Relaxed surfaces of BiY3S6 (Ia-3)

Miller indices refer to the conventional cell with roughly a = 12.8 Å. A slab's termination, or an adsorbate's site, needn't be the most stable one. Unless it was free, the lattice is the bulk crystal's, which may come from another functional.

A (111) slab (12 Bi, 72 S and 36 Y atoms), relaxed in r2SCAN:
120
Lattice="18.1013 0 0 9.0507 15.6762 0 0 0 25.4327" pbc="T T F"
S 18.156 2.472 7.665
S 11.164 14.393 7.665
S 24.984 14.487 7.665
S 4.574 2.206 8.031
S 13.904 2.858 8.031
S 8.674 10.612 8.031
S 8.801 2.773 8.335
S 11.299 6.236 8.335
S 15.604 6.189 8.348
S 7.052 6.667 8.335
S 23.041 10.419 8.348
S 15.659 14.744 8.348
Bi 0 0 8.804
Y 11.436 3.487 8.848
Y 6.353 4.029 8.848
Y 9.364 8.16 8.848
Bi 8.923 0.163 8.974
Y 14.168 0.355 8.976
Y 2.274 3.229 8.976
Bi 13.499 7.645 8.974
Bi 4.731 7.867 8.974
Y 10.71 12.093 8.976
Y 16.246 3.677 9.221
Y 24.895 12.231 9.221
Y 13.163 15.444 9.221
Y 17.568 7.597 9.544
S 19.964 8.818 9.525
S 15.756 9.654 9.525
Y 20.839 11.416 9.544
Y 15.896 12.339 9.544
S 18.584 12.88 9.525
S 11.64 0.941 9.834
S 4.046 5.126 9.834
S 11.467 9.61 9.834
S 18.563 5.093 9.969
S 13.231 12.73 9.969
S 22.51 13.529 9.969
S 2.091 1.145 10.519
S 16.064 1.239 10.519
S 8.997 13.293 10.519
S 6.975 3.864 11.419
S 11.268 4.108 11.419
S 8.91 7.704 11.419
S 8.635 0.183 11.598
S 13.626 7.387 11.598
S 4.891 8.107 11.598
S 5.007 0.024 11.951
S 15.577 4.324 11.951
S 6.568 11.327 11.951
S 17.623 7.917 12.161
S 20.535 11.304 12.161
S 16.146 12.132 12.161
Y 20.3 8.563 12.299
Y 15.367 9.49 12.299
Y 18.637 13.299 12.299
Y 10.982 1.503 12.353
Y 4.861 5.414 12.353
Y 11.309 8.76 12.353
Bi 9.051 5.225 12.716
Bi 18.101 5.225 12.716
Bi 13.576 13.064 12.716
Bi 22.627 13.064 12.716
Y 2.735 0.96 13.133
Y 6.792 1.691 13.08
Y 15.902 1.888 13.133
Y 13.241 5.037 13.08
Y 7.119 8.948 13.08
Y 8.515 12.828 13.133
S 18.58 2.534 13.272
S 11.006 13.995 13.272
S 24.719 14.823 13.272
S 20.626 6.126 13.482
S 13.094 10.426 13.482
S 20.584 14.8 13.482
S 13.21 2.344 13.835
S 4.476 3.064 13.835
S 9.466 10.268 13.835
S 9.192 2.747 14.014
S 6.834 6.343 14.014
S 11.127 6.587 14.014
S 20.138 9.212 14.914
S 16.01 9.306 14.914
S 18.155 12.834 14.914
S 17.64 5.357 15.463
S 22.743 12.598 15.463
S 13.921 13.397 15.463
S 6.635 0.841 15.599
S 14.055 5.325 15.599
S 6.462 9.51 15.599
S 2.345 0.796 15.908
S 16.239 1.633 15.908
Y 18.634 2.854 15.889
S 8.568 13.247 15.908
Y 11.256 13.788 15.889
Y 24.414 14.711 15.889
Y 19.957 6.774 16.212
Y 13.989 10.683 16.212
Y 20.358 13.896 16.212
Bi 13.37 2.583 16.459
Bi 4.603 2.805 16.459
Y 15.828 7.222 16.457
Y 22.034 10.096 16.457
Bi 9.179 10.287 16.459
Y 16.442 14.034 16.457
Y 8.738 2.291 16.585
Y 11.749 6.422 16.585
Y 6.666 6.964 16.585
Bi 18.101 10.451 16.629
S 13.162 0.032 17.085
S 11.05 3.783 17.097
S 6.802 4.215 17.097
S 2.497 4.262 17.085
S 9.3 7.678 17.097
S 11.493 11.383 17.085
S 22.299 7.593 17.402
S 13.528 8.245 17.402
S 18.478 15.515 17.402
S 18.047 7.979 17.768
S 20.269 11.64 17.768
S 15.988 11.734 17.768

A (332) slab (16 Bi, 96 S and 48 Y atoms), relaxed in r2SCAN with the first 70 atoms held:
160
Lattice="18.1013 0 0 0 21.2257 0 0 0 27.4155" pbc="T T F"
S 8.587 3.531 11.485
Bi 0 8.683 11.532
Bi 9.051 8.683 11.532
S 9.515 13.836 11.579
S 4.989 3.438 11.68
Y 10.901 5 11.841
Y 13.163 8.507 11.905
S 2.525 9.724 12.126
S 15.637 20.358 12.442
Y 9.463 1.141 12.523
Y 6.788 5.352 12.463
Y 15.839 5.352 12.463
S 18.008 16.63 12.486
S 7.05 21.069 12.471
Y 2.675 4.648 12.587
S 0.37 6.13 12.606
S 11.422 20.438 12.583
S 6.896 10.04 12.685
S 11.111 10.2 12.656
S 4.432 6.749 12.832
S 13.946 17.198 12.821
Bi 4.525 0.965 12.896
Bi 13.576 0.965 12.896
S 13.206 5.957 12.972
S 4.619 16.406 12.961
S 16.041 12.955 13.136
S 2.154 13.115 13.108
S 15.73 2.718 13.209
S 8.68 17.026 13.186
Y 6.375 18.507 13.205
Y 17.689 0.789 13.269
S 2.001 2.086 13.321
S 9.144 6.526 13.306
Y 2.263 17.803 13.329
Y 11.313 17.803 13.329
S 11.515 2.798 13.351
S 6.526 13.431 13.666
Y 13.989 14.648 13.887
Y 16.251 18.155 13.952
S 4.061 19.717 14.112
S 17.637 9.32 14.213
Bi 0 14.472 14.261
Bi 9.051 14.472 14.261
S 0.464 19.625 14.308
S 14.04 9.227 14.409
Y 1.85 10.789 14.569
Y 4.113 14.296 14.634
S 11.575 15.513 14.855
S 8.957 1.193 15.215
S 6.586 4.921 15.171
S 16.101 5.633 15.2
Y 6.788 11.141 15.192
Y 15.839 11.141 15.192
S 2.371 5.001 15.312
Y 0.413 6.93 15.252
Y 11.726 10.437 15.316
S 9.421 11.919 15.335
S 15.947 15.829 15.413
S 2.061 15.989 15.385
S 4.896 1.761 15.55
Bi 4.525 6.754 15.625
Bi 13.576 6.754 15.625
S 13.482 12.538 15.56
S 13.67 0.969 15.69
S 4.155 11.746 15.7
S 11.205 18.904 15.837
S 17.731 1.589 15.915
Y 15.426 3.07 15.934
S 6.68 8.506 15.938
S 6.99 18.744 15.865
S 2.119 1.237 7.696
S 15.8 1.355 7.684
S 6.46 1.823 8.403
S 17.681 18.862 8.692
Bi 0.035 2.791 8.849
Y 14.129 2.951 8.875
Bi 9.094 2.832 9.036
S 13.911 18.781 8.988
Y 3.987 2.408 9.255
Y 1.624 20.437 9.309
S 11.566 3.796 9.386
Y 15.767 20.643 9.551
S 9.464 0.312 9.739
S 2.307 14.668 9.727
S 16.1 15.113 9.662
S 9.052 10.877 9.765
S 6.562 14.633 9.781
S 2.063 4.16 9.945
Y 0.35 16.587 9.893
Y 6.713 20.853 9.875
S 16.018 4.267 9.958
S 4.815 11.281 9.991
Y 11.763 19.947 10.011
S 13.627 10.699 10.129
S 13.428 0.815 10.169
S 17.866 11.244 10.314
Bi 4.485 16.151 10.269
Bi 13.82 16.376 10.251
S 6.933 7.191 10.447
S 6.711 18.216 10.375
S 4.072 21.209 10.364
S 11.166 7.332 10.48
S 10.957 17.434 10.52
S 18.026 0.816 10.569
Y 15.451 12.551 10.584
Y 11.32 11.898 10.743
Y 2.329 12.025 10.682
Y 8.563 16.197 10.705
S 2.405 18.211 10.67
Y 7.16 12.281 11.067
S 15.663 7.763 11.211
Y 5.054 8.919 11.271
S 13.14 13.902 11.436
Y 2.279 2.31 15.922
S 11.024 7.871 15.912
S 2.488 8.627 15.961
S 0.136 12.332 16.002
Y 8.643 6.465 16.081
Y 11.309 2.422 16.188
S 15.58 19.211 16.338
Y 7.32 2.639 16.569
S 13.211 4.268 16.756
Y 4.962 20.414 16.777
S 8.607 15.125 16.948
Bi 0.216 20.101 16.946
S 4.996 15.05 17.064
S 9.433 4.166 17.151
Y 13.07 19.997 17.214
Bi 9.066 20.333 17.292
Y 10.945 16.665 17.438
S 2.486 0.105 17.481
S 15.668 10.797 17.792
Y 9.472 12.732 17.816
Y 15.773 16.927 17.816
Y 6.78 17.035 17.754
Y 2.712 16.301 17.934
S 0.073 6.892 17.954
S 7.098 11.479 18.005
S 11.402 10.794 18.091
S 6.908 0.51 18.181
S 11.221 0.487 18.177
Bi 13.587 12.841 18.24
S 0.298 17.681 18.178
Bi 4.35 12.472 18.28
S 4.471 6.832 18.423
S 4.476 18.244 18.436
S 13.856 7.623 18.545
Y 11.268 8.224 18.464
Y 6.335 8.804 18.512
S 13.301 17.647 18.519
Y 2.278 8.408 18.575
Y 17.784 12.376 18.61
S 8.717 7.588 18.743
S 11.506 14.316 18.742
Y 16.383 8.528 18.827
S 15.816 14.294 18.767
S 9.047 18.064 18.822
S 2.011 13.814 18.876
S 4.118 10.15 19.481
S 0.303 10.013 19.763

A (110) slab (8 Bi, 48 S and 24 Y atoms), relaxed in r2SCAN with the first 40 atoms held:
80
Lattice="11.0848 0 0 -3.6949 10.4508 0 0 0 32.0156" pbc="T T F"
Y -1.51 8.906 12.175
S 4.929 6.808 12.326
S 7.866 3.927 12.386
S -0.476 6.361 12.48
Y 9.574 1.783 12.588
Y 2.184 7.008 12.588
S 2.461 4.284 12.696
S 1.081 0.887 12.79
S 1.081 9.529 12.85
Y 5.205 4.157 13.001
S 8.471 0.035 14.387
Y 8.9 5.464 14.438
S -2.791 8.16 14.48
S 4.599 2.131 14.757
Bi 1.847 2.613 14.851
S -0.904 3.095 14.945
Bi 5.542 7.838 14.851
S 2.791 7.516 15.221
S 6.309 5.191 15.315
Y 2.184 10.213 15.264
Y 9.574 1.068 16.701
S 2.614 4.338 16.911
S -1.081 6.147 16.851
S 1.234 0.941 17.005
Y 5.205 3.442 17.113
Y -2.184 8.668 17.113
S 0.476 9.315 17.222
S 6.914 1.298 17.315
S 6.156 8.868 17.376
Y 1.51 6.77 17.526
S 6.486 5.066 18.912
S 9.851 2.524 19.006
Y 1.51 2.851 18.963
S 3.219 8.017 19.282
Bi 5.542 0 19.376
Bi -1.847 5.225 19.376
S 4.171 2.434 19.47
S -2.461 7.927 19.746
S 0.904 5.385 19.84
Y 5.879 7.6 19.789
S 6.166 0.941 7.766
S 6.406 9.62 7.831
S 4.752 6.118 7.871
S -0.525 6.609 7.985
Y 2.119 5.944 8.108
S 7.872 3.925 8.224
S 2.486 3.401 8.255
Y 5.239 3.456 8.34
Y -2.291 8.587 8.354
Y 8.74 1.371 8.581
Y 5.187 7.988 9.775
S -0.969 10.279 9.797
S 2.443 7.71 9.989
Bi 9.257 5.109 10.137
Bi 5.535 0.01 10.229
S -0.507 2.698 10.187
S 7.807 7.54 10.485
Y 2.139 2.374 10.734
S 8.223 0.07 10.823
S 4.902 2.604 10.811
Y 5.845 3.592 21.255
S 1.224 1.502 21.401
S 0.424 9.126 21.379
S 6.945 1.11 21.469
Y 9.56 1.797 21.726
Y 2.167 7.049 21.741
S 8.433 4.278 21.812
S 4.812 6.144 21.909
S 6.2 9.442 21.887
Y -2.135 9.201 22.264
Y 5.081 0.212 23.338
S 4.592 2.85 23.479
S 1.153 5.31 23.465
Bi 1.895 2.475 23.742
Bi 5.502 7.811 23.757
Y -1.314 4.977 23.929
S 8.317 7.208 23.918
S 2.94 8.587 23.894
S 10.093 2.376 24.275
S -1.064 10.428 24.407
